Relaxed crystal structures

Sn2Te2Se (R-3m), relaxed in LDA:
{"group": "R-3m", "cell": {"a": 4.141, "c": 28.172}, "sites": [["Sn", "6c", 0, 0, 0.3943], ["Te", "6c", 0, 0, 0.2125], ["Se", "3a", 0, 0, 0]]}

Ba4In2Te2Se5 (Pnma), relaxed in r2SCAN+rVV10:
{"group": "Pbnm", "cell": {"a": 7.146, "b": 14.77, "c": 19.059}, "sites": [["Ba", "4a", 0, 0, 0], ["Ba", "4c", 0.0646, 0.054, 0.25], ["Ba", "8d", 0.051, 0.7244, 0.1035], ["In", "8d", -0.0287, 0.3715, 0.1465], ["Te", "8d", -0.0491, 0.2082, 0.07], ["Se", "4c", 0.1589, 0.29, 0.25], ["Se", "8d", 0.155, 0.5141, 0.1145], ["Se", "8d", 0.6281, 0.4121, 0.1485]]}
